Relaxed point defects in Ti3O3N2 (Cmcm)

Each is one defect in a periodic cell, named by the atoms that it adds and removes. Nearby atoms may have rearranged, and its site needn't be the most stable one. Unless it was free, the lattice is the bulk crystal's, which may come from another functional.

Al in place of one Ti atom (AlN20O30Ti29, charge -1), loosely relaxed in r2SCAN:
80
Lattice="0 -10.0204 0 0 0 10.0767 -9.1632 -5.0102 0" pbc="T T T"
Ti -7.34 -11.313 0.571
Ti -3.667 -11.317 0.571
Ti -5.494 -6.305 0.571
Ti -1.82 -6.301 0.57
Ti 0.001 -1.291 0.581
O -5.501 -11.929 0.745
O -7.322 -6.909 0.749
O -3.661 -6.916 0.744
O 0 -6.895 0.719
O -1.841 -1.9 0.75
N -9.162 -14.549 1.164
N -7.318 -9.541 1.167
N -3.661 -9.543 1.167
N -5.5 -4.533 1.172
N -1.844 -4.53 1.169
O -7.333 -12.464 2.527
Ti -7.34 -8.186 2.52
Ti -3.658 -8.182 2.52
O -5.492 -7.464 2.52
O -1.831 -7.453 2.526
Ti -5.51 -3.173 2.525
Ti -1.829 -3.177 2.524
O -3.671 -2.452 2.525
O -0.001 -2.471 2.503
Ti -0.002 -8.229 2.565
N -7.339 -9.54 3.867
N -3.656 -9.542 3.859
N 0 -9.494 3.884
N -5.505 -4.533 3.864
N -1.821 -4.53 3.87
O -5.5 -11.925 4.296
O -7.334 -6.901 4.285
O -3.662 -6.915 4.293
O -1.828 -1.888 4.288
O 0 -6.904 4.364
Ti -7.338 -11.317 4.474
Ti -3.657 -11.314 4.464
Ti -5.503 -6.306 4.466
Ti -1.824 -6.308 4.473
Ti -9.162 -6.218 4.501
Ti -7.326 -8.726 5.611
Ti -3.623 -8.727 5.606
Ti -5.539 -3.713 5.61
Ti -1.834 -3.712 5.613
Al 0 -8.646 5.667
O -7.372 -13.146 5.777
O -9.16 -8.13 5.797
O -5.483 -8.122 5.778
O -1.791 -8.137 5.776
O -3.676 -3.11 5.777
N -7.302 -10.498 6.216
N -3.649 -10.5 6.209
N -9.16 -5.455 6.246
N -5.511 -5.489 6.208
N -1.861 -5.486 6.213
O -9.161 -12.623 7.481
O -5.501 -12.587 7.539
Ti -7.328 -11.874 7.539
Ti -3.657 -11.864 7.546
O -3.659 -7.578 7.541
Ti -5.499 -6.855 7.545
Ti -1.827 -6.864 7.537
Ti -9.16 -6.795 7.495
O -7.318 -7.571 7.551
O -1.84 -2.558 7.551
N -7.342 -10.511 8.897
N -3.673 -10.506 8.903
N -5.488 -5.498 8.901
N -1.819 -5.501 8.894
N 0 -0.493 8.925
O -7.329 -13.14 9.309
O -5.493 -8.125 9.319
O -1.83 -8.127 9.309
O -3.668 -3.117 9.318
O 0 -3.137 9.352
Ti -7.34 -8.736 9.49
Ti -3.664 -8.734 9.498
Ti 0.001 -8.749 9.495
Ti -5.498 -3.728 9.503
Ti -1.823 -3.728 9.492
